Relaxed structures from a DFT study of Mn substituting for Al at the metastable form of the Σ5 (310)[001] symmetric tilt grain boundary in θ-CuAl2

They can include metastable forms and reference structures, such as a clean host or a free molecule. Learned potentials proposed many of the starting structures, and made any amorphous part.

A periodic cell (111 Al, 56 Cu and 1 Mn atoms, net moment 3.6 μB), relaxed in r2SCAN with the first 24 atoms held:
168
Lattice="9.5995 0 0 -2.3999 9.4891 0 0 0 26.8257" pbc="T T T"
Al 3.6 2.923 0.104
Al 8.4 2.923 0.104
Al -1.199 8.609 0.603
Al 3.6 8.609 0.603
Al 1.2 2.203 1.254
Al 6 2.203 1.254
Cu 0.021 4.552 1.333
Cu 2.38 4.552 1.333
Cu 4.82 4.552 1.333
Cu 7.179 4.552 1.333
Al 3.6 0.436 1.421
Al 8.4 0.436 1.421
Al 1.2 6.786 1.358
Al 6 6.786 1.358
Al 1.2 6.831 25.486
Al 6 6.831 25.486
Al 1.2 3.562 25.773
Al 6 3.562 25.773
Cu 0.025 1.041 26.032
Cu 2.376 1.041 26.032
Cu 4.824 1.041 26.032
Cu 7.175 1.041 26.032
Al -1.199 5.928 26.422
Al 3.6 5.928 26.422
Al 3.589 2.857 2.872
Al 8.389 2.857 2.873
Al -1.204 6.09 2.893
Al 3.598 6.092 2.891
Cu -0.005 8.311 2.974
Cu 2.394 8.306 2.977
Cu 4.796 8.31 2.975
Cu 7.195 8.305 2.982
Al 1.186 0.968 3.522
Al 5.987 0.966 3.52
Al 1.191 4.261 3.551
Al 5.99 4.262 3.554
Al 1.184 6.711 4.637
Al 5.985 6.713 4.647
Al 3.587 0.318 4.71
Al 8.385 0.315 4.718
Cu -0.022 2.587 5.055
Cu 2.383 2.583 5.055
Cu 4.777 2.587 5.053
Cu 7.182 2.58 5.056
Al -1.223 4.835 5.302
Al 3.581 4.834 5.3
Al -1.215 8.015 5.285
Al 3.587 8.011 5.281
Al 1.167 0.92 6.547
Al 5.971 0.917 6.546
Al 1.174 4.165 6.658
Al 5.974 4.16 6.661
Cu -0.03 6.393 6.902
Cu 2.372 6.397 6.895
Cu 4.774 6.388 6.919
Cu 7.168 6.394 6.92
Al 1.166 8.623 7.134
Al 5.967 8.622 7.137
Al 3.57 2.337 7.273
Al 8.371 2.33 7.274
Al 8.368 4.747 8.479
Al 3.554 4.754 8.479
Al -1.229 7.967 8.496
Al 3.558 7.96 8.492
Cu -0.045 0.682 8.775
Cu 2.369 0.695 8.762
Cu 4.756 0.68 8.76
Cu 7.17 0.67 8.77
Al 5.962 2.911 9.04
Al 1.162 2.93 9.05
Al 1.164 6.114 9.156
Al 5.965 6.086 9.195
Al 1.164 8.531 10.355
Al 5.962 8.536 10.393
Al 3.556 2.175 10.461
Al 8.36 2.182 10.451
Cu 4.74 4.421 10.707
Cu 7.171 4.414 10.709
Cu -0.046 4.459 10.734
Cu 2.358 4.456 10.733
Al -1.286 6.764 10.842
Al 3.608 6.763 10.844
Al 1.175 0.37 10.932
Al 5.949 0.377 10.936
Al 1.148 2.687 12.097
Al 5.944 2.715 12.09
Al 1.162 5.944 12.335
Mn 5.962 6.046 12.276
Cu -0.01 8.478 12.624
Cu 2.339 8.475 12.627
Cu 4.782 8.54 12.646
Cu 7.146 8.543 12.648
Al 3.563 3.648 12.974
Al 8.332 3.647 12.976
Al -1.274 6.576 13.476
Al 3.601 6.576 13.48
Al 3.576 0.924 14.015
Al 8.364 0.948 14.035
Al 1.162 7.298 14.639
Al 5.962 7.285 14.614
Cu -0.017 4.968 14.737
Cu 2.344 4.97 14.742
Al 1.169 2.732 14.786
Al 5.972 2.722 14.787
Cu 4.782 4.948 14.758
Cu 7.144 4.957 14.765
Al -1.238 9.081 14.836
Al 3.571 9.082 14.838
Al 3.563 3.416 16.306
Al 8.371 3.421 16.309
Al -1.231 6.653 16.279
Al 3.579 6.653 16.278
Cu -0.029 1.206 16.401
Cu 2.373 1.193 16.383
Cu 4.772 1.196 16.392
Cu 7.173 1.2 16.407
Al 1.175 8.527 16.911
Al 5.975 8.52 16.894
Al 1.168 5.25 16.957
Al 5.97 5.25 16.968
Al 1.182 2.795 18.048
Al 5.98 2.793 18.053
Al -1.231 9.184 18.12
Al 3.58 9.181 18.122
Cu -0.022 6.922 18.463
Cu 2.384 6.915 18.461
Cu 4.779 6.923 18.471
Cu 7.181 6.92 18.469
Al 3.58 1.482 18.691
Al 8.381 1.487 18.697
Al 3.588 4.668 18.71
Al 8.385 4.672 18.714
Al 1.193 8.578 19.955
Al 5.994 8.579 19.961
Al 1.188 5.335 20.068
Al 5.985 5.335 20.072
Cu -0.006 3.103 20.314
Cu 2.392 3.104 20.314
Cu 4.794 3.098 20.313
Cu 7.193 3.109 20.32
Al 1.2 0.868 20.546
Al 6.001 0.868 20.546
Al 3.589 7.15 20.686
Al -1.207 7.152 20.686
Al 3.598 1.516 21.886
Al 8.398 1.515 21.883
Al -1.198 4.74 21.905
Al 3.602 4.737 21.903
Cu -0.006 8.796 22.178
Cu 2.406 8.8 22.18
Cu 4.794 8.795 22.181
Cu 7.206 8.799 22.183
Al 1.2 6.548 22.462
Al 6 6.548 22.465
Al 1.197 3.387 22.569
Al 5.998 3.389 22.57
Al 1.201 0.956 23.76
Al 6.001 0.957 23.76
Al -1.196 7.301 23.866
Al 3.601 7.3 23.866
Al 3.602 2.714 24.244
Al 8.402 2.712 24.243
Cu -0.004 5.033 24.17
Cu 2.409 5.031 24.167
Cu 4.795 5.033 24.17
Cu 7.21 5.031 24.17
Al 1.2 9.153 24.341
Al 5.999 9.154 24.342

A periodic cell (111 Al, 56 Cu and 1 Mn atoms, net moment 2.3 μB), relaxed in r2SCAN with the first 24 atoms held:
168
Lattice="9.5995 0 0 -2.3999 9.4891 0 0 0 26.8257" pbc="T T T"
Al 3.6 2.923 0.104
Al 8.4 2.923 0.104
Al -1.199 8.609 0.603
Al 3.6 8.609 0.603
Al 1.2 2.203 1.254
Al 6 2.203 1.254
Cu 0.021 4.552 1.333
Cu 2.38 4.552 1.333
Cu 4.82 4.552 1.333
Cu 7.179 4.552 1.333
Al 3.6 0.436 1.421
Al 8.4 0.436 1.421
Al 1.2 6.786 1.358
Al 6 6.786 1.358
Al 1.2 6.831 25.486
Al 6 6.831 25.486
Al 1.2 3.562 25.773
Al 6 3.562 25.773
Cu 0.025 1.041 26.032
Cu 2.376 1.041 26.032
Cu 4.824 1.041 26.032
Cu 7.175 1.041 26.032
Al -1.199 5.928 26.422
Al 3.6 5.928 26.422
Al 3.584 2.872 2.879
Al 8.385 2.873 2.878
Al -1.203 6.117 2.878
Al 3.596 6.117 2.877
Cu -0.01 8.343 2.974
Cu 2.392 8.335 2.979
Cu 4.79 8.343 2.976
Cu 7.191 8.334 2.983
Al 1.179 1.005 3.539
Al 5.979 1.007 3.538
Al 1.186 4.303 3.553
Al 5.985 4.302 3.552
Al 1.175 6.762 4.625
Al 5.976 6.764 4.628
Al 3.579 0.365 4.725
Al 8.38 0.367 4.724
Cu -0.031 2.643 5.064
Cu 2.374 2.636 5.064
Cu 4.77 2.643 5.065
Cu 7.175 2.635 5.062
Al -1.236 4.9 5.294
Al 3.568 4.899 5.297
Al -1.222 8.099 5.281
Al 3.577 8.11 5.28
Al 1.16 1.003 6.588
Al 5.957 1.014 6.598
Al 1.162 4.257 6.637
Al 5.965 4.253 6.637
Cu -0.043 6.492 6.879
Cu 2.357 6.511 6.873
Cu 4.76 6.501 6.877
Cu 7.157 6.496 6.884
Al 1.151 8.748 7.179
Al 5.958 8.741 7.172
Al 3.559 2.418 7.286
Al 8.362 2.416 7.285
Al 3.525 4.863 8.417
Al 3.551 8.117 8.439
Al 8.331 4.854 8.464
Al -1.242 8.09 8.458
Cu -0.038 0.795 8.845
Cu 7.157 0.814 8.849
Cu 2.344 0.816 8.852
Cu 4.74 0.825 8.859
Al 1.133 3.073 9.023
Al 5.948 3.062 9.033
Al 1.131 6.248 9.102
Al 5.955 6.201 9.112
Al 8.395 2.348 10.406
Al 3.487 2.4 10.436
Al 5.982 8.634 10.371
Al 1.132 8.655 10.38
Cu 4.707 4.604 10.622
Cu -0.102 4.587 10.702
Cu 2.318 4.615 10.653
Cu 7.11 4.482 10.763
Al -1.285 6.859 10.772
Al 3.552 6.902 10.751
Al 5.939 0.532 11.019
Al 1.159 0.604 11.143
Al 1.147 6.14 12.142
Al 5.943 6.064 12.199
Al 1.156 3.085 12.304
Al 5.072 3.268 12.636
Cu -0.014 8.426 12.626
Cu 2.363 8.43 12.644
Cu 4.78 8.378 12.617
Cu 7.164 8.391 12.615
Al 7.889 3.15 13.007
Mn 6.107 1.152 13.445
Al -1.231 6.433 13.415
Al 3.541 6.367 13.368
Al 3.617 0.741 14.096
Al 8.458 0.605 14.163
Cu -0.043 4.62 14.445
Cu 2.324 4.696 14.573
Al 1.166 7.053 14.628
Cu 4.755 4.831 14.678
Cu 7.167 4.882 14.733
Al 5.953 7.124 14.652
Al 1.192 2.496 14.884
Al -1.166 8.897 14.856
Al 3.574 8.713 15.034
Al 5.964 2.824 15.205
Al -1.214 6.492 16.243
Al 3.509 3.306 16.318
Al 8.451 3.312 16.328
Al 3.544 6.346 16.267
Cu -0.007 1.036 16.439
Cu 2.412 1.024 16.427
Cu 4.795 1.04 16.434
Cu 7.19 1.054 16.419
Al 1.139 5.078 16.849
Al 5.971 5.125 16.942
Al 1.199 8.358 16.892
Al 5.982 8.389 16.919
Al 1.197 2.659 18.055
Al 5.995 2.672 18.079
Al -1.201 9.031 18.136
Al 3.583 9.025 18.145
Cu -0.012 6.776 18.431
Cu 2.385 6.76 18.449
Cu 4.782 6.784 18.461
Cu 7.186 6.79 18.452
Al 3.595 1.363 18.72
Al 8.398 1.365 18.719
Al 3.586 4.537 18.701
Al 8.398 4.555 18.697
Al 1.2 8.444 19.949
Al 5.998 8.454 19.962
Al 1.19 5.229 20.065
Al 5.992 5.236 20.078
Cu 0.002 3.007 20.316
Cu 2.396 3.006 20.322
Cu 4.799 3.003 20.313
Cu 7.202 3.014 20.315
Al 1.203 0.768 20.536
Al 6.007 0.773 20.539
Al -1.204 7.074 20.672
Al 3.593 7.065 20.682
Al 3.604 1.441 21.894
Al 8.404 1.442 21.891
Al 3.608 4.663 21.901
Al 8.404 4.673 21.895
Cu -0.002 8.727 22.18
Cu 2.41 8.729 22.181
Cu 4.797 8.727 22.181
Cu 7.21 8.73 22.188
Al 1.204 6.484 22.443
Al 6.002 6.487 22.455
Al 1.201 3.343 22.57
Al 6.003 3.345 22.568
Al 1.202 0.913 23.757
Al 6.002 0.913 23.755
Al -1.193 7.259 23.876
Al 3.604 7.26 23.873
Al 3.602 2.687 24.24
Al 8.403 2.686 24.238
Cu -0.001 5.004 24.164
Cu 2.411 5.004 24.166
Cu 4.797 5.003 24.17
Cu 7.212 5.002 24.166
Al 1.203 9.142 24.339
Al 6.001 9.143 24.341

A periodic cell (112 Al and 56 Cu atoms), relaxed in r2SCAN with the first 24 atoms held:
168
Lattice="9.5995 0 0 -2.3999 9.4891 0 0 0 26.8257" pbc="T T T"
Al 3.6 2.923 0.104
Al 8.4 2.923 0.104
Al -1.199 8.609 0.603
Al 3.6 8.609 0.603
Al 1.2 2.203 1.254
Al 6 2.203 1.254
Cu 0.021 4.552 1.333
Cu 2.38 4.552 1.333
Cu 4.82 4.552 1.333
Cu 7.179 4.552 1.333
Al 3.6 0.436 1.421
Al 8.4 0.436 1.421
Al 1.2 6.786 1.358
Al 6 6.786 1.358
Al 1.2 6.831 25.486
Al 6 6.831 25.486
Al 1.2 3.562 25.773
Al 6 3.562 25.773
Cu 0.025 1.041 26.032
Cu 2.376 1.041 26.032
Cu 4.824 1.041 26.032
Cu 7.175 1.041 26.032
Al -1.199 5.928 26.422
Al 3.6 5.928 26.422
Al 3.594 2.874 2.87
Al 8.394 2.876 2.873
Al -1.201 6.12 2.871
Al 3.597 6.122 2.868
Cu 0 8.342 2.97
Cu 2.4 8.339 2.97
Cu 4.799 8.342 2.965
Cu 7.201 8.339 2.976
Al 1.197 1.007 3.53
Al 5.997 1.009 3.532
Al 1.196 4.303 3.546
Al 5.998 4.309 3.546
Al 1.189 6.766 4.611
Al 5.999 6.771 4.615
Al 3.597 0.373 4.708
Al 8.399 0.374 4.704
Cu 4.792 2.652 5.046
Cu -0.009 2.642 5.052
Cu 2.394 2.641 5.052
Cu 7.196 2.65 5.056
Al -1.208 4.903 5.281
Al 3.593 4.899 5.283
Al -1.202 8.102 5.276
Al 3.598 8.11 5.253
Al 1.196 1.014 6.576
Al 5.987 1.019 6.551
Al 1.187 4.256 6.628
Al 5.989 4.253 6.636
Cu 2.383 6.512 6.846
Cu 4.792 6.511 6.849
Cu -0.013 6.484 6.864
Cu 7.193 6.491 6.877
Al 1.168 8.75 7.148
Al 6.012 8.745 7.136
Al 3.581 2.444 7.262
Al 8.405 2.442 7.268
Al 3.579 8.132 8.349
Al 3.57 4.874 8.386
Al -1.198 8.102 8.431
Al -1.228 4.853 8.49
Cu 0.013 0.814 8.83
Cu 2.387 0.84 8.844
Cu 7.208 0.825 8.766
Cu 4.76 0.858 8.778
Al 1.19 3.076 9.028
Al 5.989 3.08 9.043
Al 1.15 6.219 9.079
Al 5.999 6.242 9.067
Al 6.085 8.695 10.338
Al 8.398 2.36 10.359
Al 1.083 8.633 10.35
Al 3.604 2.399 10.496
Cu 2.374 4.63 10.623
Cu 4.752 4.668 10.596
Al 5.962 0.169 10.728
Al -1.157 6.867 10.736
Al 3.467 6.905 10.674
Cu -0.044 4.529 10.75
Cu 7.157 4.501 10.842
Al 1.232 0.643 11.152
Al 5.971 6.421 11.846
Al 1.165 6.074 12.2
Al 1.43 3.105 12.328
Cu -0.024 8.376 12.641
Cu 7.171 8.488 12.647
Al 5.467 3.73 12.697
Cu 2.354 8.392 12.651
Cu 4.768 8.473 12.666
Al 5.947 1.185 13.022
Al 8.252 3.258 12.981
Al 3.629 6.268 13.274
Al -1.304 6.371 13.352
Al 8.399 0.732 14.183
Al 3.548 0.454 14.318
Cu 2.303 4.694 14.544
Cu -0.063 4.763 14.638
Al 5.934 7.06 14.587
Cu 7.117 4.765 14.691
Al 1.166 7.048 14.65
Cu 4.716 4.778 14.792
Al 1.098 2.533 14.9
Al -1.286 8.834 14.905
Al 3.602 8.761 15.04
Al 5.915 2.679 15.177
Al -1.266 6.439 16.245
Al 3.462 3.27 16.332
Al 8.368 3.272 16.336
Al 3.533 6.362 16.263
Cu 2.333 1.019 16.449
Cu -0.069 1.019 16.46
Cu 4.733 1.014 16.539
Cu 7.145 1.022 16.523
Al 1.127 5.068 16.889
Al 1.143 8.348 16.918
Al 5.942 8.332 16.887
Al 5.95 5.095 16.969
Al 1.151 2.655 18.073
Al 5.949 2.658 18.124
Al -1.261 9.007 18.158
Al 3.547 9.001 18.199
Cu 2.351 6.749 18.444
Cu -0.049 6.759 18.45
Cu 4.75 6.771 18.473
Cu 7.154 6.762 18.458
Al 3.559 4.524 18.716
Al 8.365 4.531 18.714
Al 3.54 1.35 18.767
Al 8.358 1.351 18.764
Al 1.167 8.423 19.972
Al 5.974 8.431 19.973
Al 1.16 5.221 20.08
Al 5.96 5.222 20.09
Cu -0.03 2.996 20.335
Cu 2.366 3.002 20.333
Cu 4.768 2.998 20.353
Cu 7.172 3.006 20.353
Al 1.176 0.76 20.549
Al 5.977 0.769 20.573
Al -1.231 7.059 20.685
Al 3.568 7.065 20.688
Al 3.57 1.428 21.909
Al 8.381 1.43 21.911
Al 3.59 4.664 21.911
Al 8.387 4.665 21.913
Cu -0.023 8.714 22.194
Cu 2.39 8.719 22.196
Cu 4.779 8.715 22.198
Cu 7.191 8.721 22.194
Al 1.191 6.477 22.45
Al 5.99 6.481 22.462
Al 1.188 3.338 22.582
Al 5.988 3.343 22.594
Al 1.194 0.907 23.759
Al 5.993 0.905 23.762
Al -1.202 7.254 23.882
Al 3.593 7.254 23.883
Al 3.601 2.683 24.244
Al 8.399 2.685 24.246
Cu -0.008 5.001 24.172
Cu 2.405 5 24.171
Cu 4.79 5.004 24.179
Cu 7.206 5.002 24.175
Al 1.192 9.14 24.348
Al 5.992 9.142 24.349

A periodic cell (111 Al, 56 Cu and 1 Mn atoms, net moment 4.1 μB), relaxed in r2SCAN with the first 24 atoms held:
168
Lattice="9.5995 0 0 -2.3999 9.4891 0 0 0 26.8257" pbc="T T T"
Al 3.6 2.923 0.104
Al 8.4 2.923 0.104
Al -1.199 8.609 0.603
Al 3.6 8.609 0.603
Al 1.2 2.203 1.254
Al 6 2.203 1.254
Cu 0.021 4.552 1.333
Cu 2.38 4.552 1.333
Cu 4.82 4.552 1.333
Cu 7.179 4.552 1.333
Al 3.6 0.436 1.421
Al 8.4 0.436 1.421
Al 1.2 6.786 1.358
Al 6 6.786 1.358
Al 1.2 6.831 25.486
Al 6 6.831 25.486
Al 1.2 3.562 25.773
Al 6 3.562 25.773
Cu 0.025 1.041 26.032
Cu 2.376 1.041 26.032
Cu 4.824 1.041 26.032
Cu 7.175 1.041 26.032
Al -1.199 5.928 26.422
Al 3.6 5.928 26.422
Al 3.589 2.858 2.872
Al 8.388 2.859 2.874
Al -1.202 6.094 2.89
Al 3.597 6.094 2.888
Cu -0.004 8.313 2.972
Cu 2.396 8.309 2.975
Cu 4.796 8.313 2.973
Cu 7.195 8.308 2.977
Al 1.187 0.968 3.52
Al 5.987 0.97 3.523
Al 1.191 4.261 3.55
Al 5.99 4.262 3.552
Al 1.185 6.716 4.632
Al 5.986 6.715 4.636
Al 3.587 0.321 4.712
Al 8.387 0.32 4.715
Cu -0.021 2.589 5.055
Cu 2.383 2.584 5.052
Cu 4.779 2.59 5.053
Cu 7.183 2.587 5.057
Al -1.22 4.836 5.293
Al 3.581 4.833 5.297
Al -1.212 8.016 5.28
Al 3.587 8.022 5.278
Al 1.17 0.922 6.546
Al 5.97 0.924 6.546
Al 1.176 4.161 6.662
Al 5.977 4.163 6.664
Cu -0.026 6.387 6.9
Cu 2.373 6.401 6.889
Cu 4.774 6.4 6.895
Cu 7.172 6.394 6.9
Al 1.167 8.629 7.129
Al 5.969 8.631 7.132
Al 3.57 2.344 7.269
Al 8.373 2.346 7.277
Al 3.568 4.762 8.466
Al 8.36 4.75 8.495
Al -1.235 7.974 8.469
Al 3.566 7.973 8.479
Cu -0.041 0.693 8.772
Cu 2.373 0.697 8.764
Cu 4.756 0.698 8.766
Cu 7.169 0.699 8.771
Al 1.172 2.928 9.058
Al 5.956 2.936 9.065
Al 1.165 6.093 9.145
Al 5.97 6.105 9.152
Al 1.164 8.526 10.318
Al 5.965 8.536 10.343
Al 3.558 2.146 10.538
Al 8.359 2.176 10.474
Cu 2.361 4.457 10.702
Cu 4.757 4.47 10.71
Cu -0.047 4.431 10.762
Cu 7.169 4.442 10.774
Al -1.23 6.758 10.826
Al 1.175 0.343 10.93
Al 5.952 0.353 10.932
Al 3.558 6.767 10.851
Al 1.213 2.651 12.106
Al 5.892 2.659 12.113
Al 1.188 5.839 12.414
Al 5.935 5.864 12.406
Cu -0.014 8.39 12.559
Cu 2.336 8.409 12.562
Cu 4.793 8.461 12.605
Cu 7.142 8.45 12.611
Al 3.552 3.817 12.909
Al 8.356 3.533 13.018
Al -1.243 6.557 13.507
Al 3.568 6.636 13.573
Mn 3.557 1.129 13.775
Al 8.371 0.869 14.039
Al 1.145 7.375 14.635
Cu -0.014 4.939 14.746
Al 5.981 7.335 14.665
Al 1.184 2.71 14.788
Al 5.952 2.706 14.791
Cu 7.141 4.936 14.752
Cu 2.338 4.993 14.775
Cu 4.785 4.982 14.775
Al -1.171 9.109 14.776
Al 3.493 9.15 14.768
Al 3.562 3.402 16.297
Al 8.368 3.39 16.305
Al -1.218 6.668 16.276
Al 3.566 6.7 16.295
Cu -0.026 1.175 16.395
Cu 2.373 1.19 16.4
Cu 4.766 1.199 16.413
Cu 7.169 1.173 16.399
Al 1.175 8.533 16.938
Al 1.167 5.245 16.972
Al 5.971 5.245 16.975
Al 5.977 8.526 16.952
Al 1.181 2.781 18.052
Al 5.978 2.782 18.055
Al -1.223 9.179 18.136
Al 3.572 9.181 18.139
Cu -0.023 6.912 18.472
Cu 2.381 6.907 18.475
Cu 4.777 6.911 18.477
Cu 7.186 6.906 18.47
Al 3.578 1.482 18.698
Al 8.38 1.477 18.697
Al 3.586 4.656 18.703
Al 8.386 4.657 18.705
Al 1.192 8.572 19.963
Al 5.993 8.569 19.965
Al 1.182 5.328 20.077
Al 5.987 5.328 20.077
Cu -0.007 3.094 20.313
Cu 2.392 3.104 20.321
Cu 4.792 3.098 20.319
Cu 7.192 3.1 20.317
Al 1.199 0.865 20.551
Al 5.997 0.865 20.552
Al -1.208 7.144 20.691
Al 3.59 7.147 20.694
Al 3.596 1.511 21.886
Al 8.398 1.512 21.887
Al 3.602 4.734 21.908
Al 8.401 4.731 21.905
Cu -0.007 8.792 22.183
Cu 2.405 8.796 22.186
Cu 4.793 8.794 22.183
Cu 7.205 8.795 22.185
Al 1.199 6.546 22.467
Al 6 6.546 22.465
Al 1.197 3.386 22.57
Al 5.997 3.386 22.571
Al 1.201 0.954 23.762
Al 6 0.954 23.761
Al -1.198 7.299 23.872
Al 3.603 7.298 23.868
Al 3.603 2.711 24.245
Al 8.403 2.713 24.244
Cu -0.005 5.032 24.17
Cu 2.41 5.029 24.171
Cu 4.795 5.032 24.172
Cu 7.209 5.029 24.169
Al 1.199 9.152 24.344
Al 5.998 9.152 24.344

A periodic cell (111 Al, 56 Cu and 1 Mn atoms, net moment 2.7 μB), relaxed in r2SCAN with the first 24 atoms held:
168
Lattice="9.5995 0 0 -2.3999 9.4891 0 0 0 26.8257" pbc="T T T"
Al 3.6 2.923 0.104
Al 8.4 2.923 0.104
Al -1.199 8.609 0.603
Al 3.6 8.609 0.603
Al 1.2 2.203 1.254
Al 6 2.203 1.254
Cu 0.021 4.552 1.333
Cu 2.38 4.552 1.333
Cu 4.82 4.552 1.333
Cu 7.179 4.552 1.333
Al 3.6 0.436 1.421
Al 8.4 0.436 1.421
Al 1.2 6.786 1.358
Al 6 6.786 1.358
Al 1.2 6.831 25.486
Al 6 6.831 25.486
Al 1.2 3.562 25.773
Al 6 3.562 25.773
Cu 0.025 1.041 26.032
Cu 2.376 1.041 26.032
Cu 4.824 1.041 26.032
Cu 7.175 1.041 26.032
Al -1.199 5.928 26.422
Al 3.6 5.928 26.422
Al 3.592 2.873 2.877
Al 8.391 2.872 2.88
Al -1.202 6.121 2.872
Al 3.597 6.119 2.877
Cu -0.004 8.343 2.973
Cu 2.398 8.339 2.978
Cu 4.795 8.344 2.978
Cu 7.196 8.338 2.977
Al 1.19 1.008 3.539
Al 5.992 1.008 3.542
Al 1.195 4.304 3.552
Al 5.995 4.304 3.551
Al 1.191 6.768 4.622
Al 5.99 6.764 4.625
Al 3.593 0.366 4.725
Al 8.391 0.367 4.728
Cu -0.011 2.645 5.063
Cu 2.394 2.64 5.062
Cu 4.785 2.642 5.061
Cu 7.186 2.642 5.07
Al -1.209 4.91 5.29
Al 3.592 4.905 5.292
Al -1.21 8.11 5.27
Al 3.593 8.109 5.282
Al 1.183 1.006 6.596
Al 5.981 1.006 6.599
Al 1.197 4.277 6.613
Al 5.975 4.267 6.63
Cu -0.007 6.526 6.872
Cu 2.39 6.511 6.877
Cu 4.78 6.5 6.881
Cu 7.185 6.512 6.872
Al 5.969 8.745 7.177
Al 1.183 8.751 7.183
Al 3.577 2.405 7.284
Al 8.385 2.412 7.251
Al -1.194 4.911 8.395
Al 3.597 4.851 8.47
Al -1.232 8.108 8.455
Al 3.58 8.081 8.48
Cu 4.771 0.789 8.841
Cu -0.028 0.805 8.854
Cu 2.359 0.814 8.871
Cu 7.179 0.811 8.885
Al 1.297 3.113 8.99
Al 5.923 3.073 9.006
Al 5.968 6.16 9.087
Al 1.233 6.277 9.111
Al 8.451 2.671 10.017
Al 5.959 8.505 10.325
Al 3.602 2.304 10.445
Al 1.121 8.664 10.424
Cu 0.036 4.697 10.599
Cu 2.424 4.523 10.744
Cu 7.217 4.67 10.669
Cu 4.805 4.487 10.778
Al 3.561 6.817 10.809
Al -1.187 6.927 10.813
Al 5.886 0.393 11.062
Al 1.132 0.603 11.143
Mn 8.214 1.088 11.821
Al 6.235 2.887 12.18
Al 5.984 6.059 12.236
Al 1.162 5.871 12.365
Al -0.689 3.38 12.726
Cu 2.32 8.342 12.658
Cu -0.036 8.409 12.654
Cu 4.76 8.363 12.67
Cu 7.145 8.433 12.666
Al 3.498 3.325 12.968
Al 3.571 6.412 13.465
Al -1.239 6.456 13.479
Al 3.538 0.757 14.057
Al 8.374 0.62 14.276
Cu 7.16 4.655 14.497
Cu -0.005 4.751 14.654
Cu 2.359 4.767 14.689
Cu 4.788 4.767 14.684
Al 1.164 7.128 14.678
Al 5.972 7.075 14.682
Al 1.213 2.541 14.781
Al 5.878 2.538 14.864
Al -1.203 8.852 14.94
Al 3.512 8.868 14.914
Al -1.231 6.388 16.25
Al 3.558 3.282 16.339
Al 8.343 3.28 16.277
Al 3.565 6.439 16.275
Cu 2.357 1.045 16.433
Cu 4.737 1.036 16.437
Cu -0.033 1.059 16.433
Cu 7.144 1.051 16.429
Al 1.165 5.09 16.922
Al 5.974 5.072 16.894
Al 1.155 8.377 16.933
Al 5.954 8.389 16.921
Al 1.166 2.666 18.054
Al 5.96 2.659 18.059
Al -1.245 9.025 18.144
Al 3.556 9.026 18.145
Cu 7.167 6.763 18.431
Cu -0.038 6.768 18.453
Cu 2.368 6.767 18.461
Cu 4.767 6.772 18.455
Al 3.56 1.361 18.727
Al 8.362 1.361 18.714
Al 3.572 4.539 18.708
Al 8.37 4.526 18.683
Al 1.181 8.441 19.961
Al 5.98 8.444 19.954
Al 1.167 5.221 20.075
Al 5.979 5.222 20.068
Cu -0.021 2.993 20.312
Cu 2.376 3.003 20.322
Cu 4.779 2.999 20.321
Cu 7.178 3.003 20.315
Al 1.188 0.765 20.539
Al 5.986 0.768 20.542
Al -1.224 7.061 20.675
Al 3.581 7.063 20.684
Al 3.584 1.436 21.897
Al 8.387 1.437 21.896
Al 3.592 4.662 21.9
Al 8.393 4.66 21.896
Cu -0.015 8.718 22.183
Cu 2.398 8.727 22.187
Cu 4.786 8.721 22.184
Cu 7.198 8.724 22.18
Al 1.196 6.48 22.45
Al 5.997 6.479 22.444
Al 1.191 3.339 22.571
Al 5.99 3.34 22.57
Al 1.196 0.908 23.755
Al 5.997 0.91 23.757
Al -1.203 7.257 23.877
Al 3.599 7.253 23.871
Al 3.6 2.686 24.24
Al 8.399 2.683 24.24
Cu -0.008 5.002 24.167
Cu 2.407 5 24.168
Cu 4.793 5.002 24.169
Cu 7.206 5 24.163
Al 1.194 9.141 24.342
Al 5.996 9.141 24.341
